Relaxed surfaces of CuAu2Al (Fm-3m)

Miller indices refer to the conventional cell with roughly a = 6.2 Å. A slab's termination, or an adsorbate's site, needn't be the most stable one. Unless it was free, the lattice is the bulk crystal's, which may come from another functional.

A (110) slab (7 Al, 14 Au and 7 Cu atoms), relaxed in PBEsol:
28
Lattice="4.3832 0 0 0 6.1988 0 0 0 27.3697" pbc="T T F"
Au 2.192 1.581 7.053
Al 0 3.099 7.145
Au 2.192 4.617 7.053
Cu 0 0 7.207
Al 2.192 0 9.132
Cu 2.192 3.099 9.294
Au 0 1.555 9.385
Au 0 4.644 9.385
Au 2.192 1.522 11.453
Al 0 3.099 11.521
Au 2.192 4.676 11.453
Cu 0 0 11.564
Al 2.192 0 13.685
Au 0 1.57 13.685
Cu 2.192 3.099 13.685
Au 0 4.629 13.685
Cu 0 0 15.806
Al 0 3.099 15.848
Au 2.192 1.522 15.916
Au 2.192 4.676 15.916
Au 0 1.555 17.984
Au 0 4.644 17.984
Cu 2.192 3.099 18.076
Al 2.192 0 18.237
Cu 0 0 20.162
Al 0 3.099 20.225
Au 2.192 1.581 20.317
Au 2.192 4.617 20.317

A (331) slab (16 Al, 32 Au and 16 Cu atoms), relaxed in PBEsol with the first 22 atoms held:
64
Lattice="8.7665 0 0 2.1916 9.553 0 0 0 25.5968" pbc="T T F"
Au 2.192 2.514 11.021
Au 6.575 2.514 11.021
Cu 4.383 1.006 11.376
Cu 8.766 1.006 11.376
Au 4.383 9.05 11.732
Au 8.766 9.05 11.732
Al 2.192 7.542 12.087
Al 6.575 7.542 12.087
Au 4.383 6.033 12.443
Au 8.766 6.033 12.443
Cu 2.192 4.525 12.798
Cu 6.575 4.525 12.798
Au 4.383 3.017 13.154
Au 8.766 3.017 13.154
Al 2.192 1.508 13.509
Al 6.575 1.508 13.509
Au 0 0 13.865
Au 4.383 0 13.865
Cu 4.383 8.045 14.221
Cu 8.766 8.045 14.221
Au 2.192 6.536 14.576
Au 6.575 6.536 14.576
Cu 2.21 9.428 7.475
Au 4.317 7.87 7.664
Au 8.852 7.891 7.665
Al 2.202 6.4 7.775
Al 6.58 6.485 7.996
Au 8.752 5.027 8.14
Au 4.411 4.996 8.153
Cu 6.579 3.543 8.522
Cu 2.205 3.614 8.546
Au 8.793 2.16 8.686
Au 4.375 2.121 8.861
Al 2.135 0.636 8.995
Al 6.643 0.675 8.963
Au 6.587 8.829 9.266
Au 2.187 8.451 9.782
Cu 4.562 7.054 10.075
Cu 8.589 7.057 10.07
Au 2.181 5.595 10.336
Au 6.579 5.442 10.41
Al 4.342 4.035 10.63
Al 8.8 3.997 10.607
Al 4.424 5.015 14.967
Al 8.733 5.053 14.99
Au 2.187 3.608 15.187
Au 6.585 3.455 15.261
Cu 4.205 1.996 15.522
Cu 8.944 1.993 15.527
Au 6.58 0.6 15.815
Au 2.179 0.221 16.331
Al 2.123 8.375 16.634
Al 6.631 8.414 16.602
Au 4.392 6.929 16.735
Au 8.74 6.891 16.91
Cu 6.562 5.437 17.051
Cu 2.188 5.508 17.075
Au 4.355 4.055 17.444
Au 8.781 4.023 17.457
Al 2.187 2.565 17.601
Al 6.565 2.65 17.822
Au 4.449 1.18 17.933
Au 8.681 1.159 17.932
Cu 8.748 9.175 18.122

A (111) slab (8 Al, 16 Au and 8 Cu atoms), relaxed in PBEsol with the first 14 atoms held:
32
Lattice="4.3832 0 0 0 7.592 0 0 0 28.5356" pbc="T T F"
Au 2.192 1.265 11.584
Au 0 5.061 11.584
Al 0 0 12.478
Al 2.192 3.796 12.478
Au 0 2.531 13.373
Au 2.192 6.327 13.373
Cu 2.192 1.265 14.268
Cu 0 5.061 14.268
Au 0 0 15.163
Au 2.192 3.796 15.163
Al 0 2.531 16.057
Al 2.192 6.327 16.057
Au 2.192 1.265 16.952
Au 0 5.061 16.952
Cu 0 7.475 7.479
Au 2.192 6.184 7.997
Au 0 2.416 8.197
Al 2.192 1.097 8.583
Al 0 5.035 8.815
Au 2.192 3.697 9.581
Au 0 0.013 10.01
Cu 2.192 6.234 10.693
Cu 0 2.594 10.784
Cu 0 0.093 17.843
Cu 2.192 3.732 17.751
Au 2.192 6.313 18.525
Au 0 2.63 18.955
Al 2.192 1.291 19.72
Al 0 5.23 19.952
Au 2.192 3.91 20.339
Au 0 0.142 20.539
Cu 2.192 6.443 21.057

A (211) slab (9 Al, 18 Au and 9 Cu atoms), relaxed in PBEsol:
36
Lattice="4.3832 0 0 0 10.7367 0 0 0 24.3426" pbc="T T F"
Au 2.192 0.615 7.291
Au 2.192 6.018 7.316
Cu 2.192 3.373 7.429
Al 2.192 8.764 7.419
Al 0 4.793 7.95
Au 0 2.185 8.106
Au 0 7.579 8.071
Cu 0 10.2 8.181
Al 2.192 1.897 9.624
Cu 2.192 7.296 9.706
Au 2.192 4.598 9.772
Au 2.192 9.916 9.794
Cu 0 3.483 10.734
Al 0 8.838 10.797
Au 0 0.833 10.871
Au 0 6.214 10.869
Au 2.192 2.681 12.117
Cu 2.192 0 12.171
Al 2.192 5.368 12.171
Au 2.192 8.056 12.225
Al 0 1.899 13.546
Au 0 4.523 13.474
Au 0 9.904 13.471
Cu 0 7.254 13.608
Au 2.192 0.821 14.549
Cu 2.192 3.441 14.637
Au 2.192 6.139 14.571
Al 2.192 8.839 14.719
Cu 0 0.537 16.161
Au 0 8.552 16.237
Au 0 3.157 16.272
Al 0 5.944 16.393
Al 2.192 1.973 16.923
Cu 2.192 7.364 16.914
Au 2.192 4.718 17.026
Au 2.192 10.122 17.052
